Relaxed crystal structures

TiBO3 (C2/c), relaxed in r2SCANh:
{"group": "C2/c", "cell": {"a": 8.15, "b": 4.615, "c": 5.647, "beta": 118.18}, "sites": [["Ti", "4c", 0.25, 0.25, 0], ["B", "4e", 0, 0.2504, 0.25], ["O", "4e", 0, 0.5474, 0.25], ["O", "8f", 0.1461, 0.0996, 0.2512]]}

Li4Ti3O7 (P1), relaxed in r2SCAN+U:
{"group": "P1", "cell": {"a": 5.081, "b": 5.086, "c": 5.099, "alpha": 99.08, "beta": 100.35, "gamma": 99.2}, "sites": [["Li", "1a", 0, 0, 0], ["Li", "1a", 0.1135, 0.5436, 0.2701], ["Li", "1a", 0.2514, 0.1198, 0.5354], ["Li", "1a", 0.5296, 0.2718, 0.1272], ["Ti", "1a", 0.3973, 0.7058, 0.8429], ["Ti", "1a", 0.6941, 0.8506, 0.3922], ["Ti", "1a", 0.8241, 0.4007, 0.702], ["O", "1a", 0.0295, 0.7621, 0.6217], ["O", "1a", 0.1805, 0.3695, 0.8995], ["O", "1a", 0.3517, 0.9138, 0.1981], ["O", "1a", 0.4949, 0.5034, 0.4921], ["O", "1a", 0.6081, 0.0373, 0.7484], ["O", "1a", 0.7496, 0.6298, 0.0597], ["O", "1a", 0.8934, 0.1825, 0.349]]}

Li4Ti3O7 (R3), no spin, relaxed in r2SCAN+U:
{"group": "R3", "cell": {"a": 7.711, "c": 7.137}, "sites": [["Li", "3a", 0, 0, 0], ["Li", "9b", 0.8524, 0.5642, 0.0337], ["Ti", "9b", 0.1407, 0.4208, 0.0289], ["O", "3a", 0, 0, 0.5138], ["O", "9b", 0.1275, 0.4201, 0.5234], ["O", "9b", 0.8508, 0.5693, 0.5304]]}

Li3Ti2O5 (Cm), relaxed in r2SCAN+U:
{"group": "Cm", "cell": {"a": 5.15, "b": 14.448, "c": 5.129, "beta": 111.28}, "sites": [["Li", "2a", 0, 0, 0], ["Li", "2a", 0.4924, 0, 0.4871], ["Li", "4b", 0.0101, 0.409, 0.9861], ["Li", "4b", 0.497, 0.1936, 0.4925], ["Ti", "4b", 0.0065, 0.2, 0.9971], ["Ti", "4b", 0.4925, 0.3985, 0.5027], ["O", "2a", 0.2288, 0, 0.7195], ["O", "2a", 0.7693, 0, 0.2705], ["O", "4b", 0.2184, 0.1064, 0.2509], ["O", "4b", 0.2484, 0.1978, 0.7522], ["O", "4b", 0.2602, 0.3048, 0.2443], ["O", "4b", 0.2663, 0.3962, 0.7301]]}

Li5Ti3O8 (P2/m), relaxed in r2SCAN+U:
{"group": "P2/m", "cell": {"a": 5.06, "b": 5.863, "c": 5.096, "beta": 109.06}, "sites": [["Li", "1a", 0, 0, 0], ["Ti", "1b", 0, 0.5, 0], ["Ti", "2j", 0.5, 0.2319, 0], ["Li", "2k", 0, 0.2343, 0.5], ["Li", "1g", 0.5, 0, 0.5], ["Li", "1h", 0.5, 0.5, 0.5], ["O", "2m", 0.2661, 0, 0.7525], ["O", "2n", 0.2497, 0.5, 0.7754], ["O", "4o", 0.25, 0.2633, 0.2225]]}

Li5Ti3O8 (R-3m), relaxed in r2SCAN+U:
{"group": "R-3m", "cell": {"a": 5.849, "c": 14.391}, "sites": [["Li", "3a", 0, 0, 0], ["Li", "3b", 0, 0, 0.5], ["Li", "9d", 0.5, 0, 0.5], ["Ti", "9e", 0.5, 0, 0], ["O", "6c", 0, 0, 0.2551], ["O", "18h", 0.1584, 0.8416, 0.5911]]}
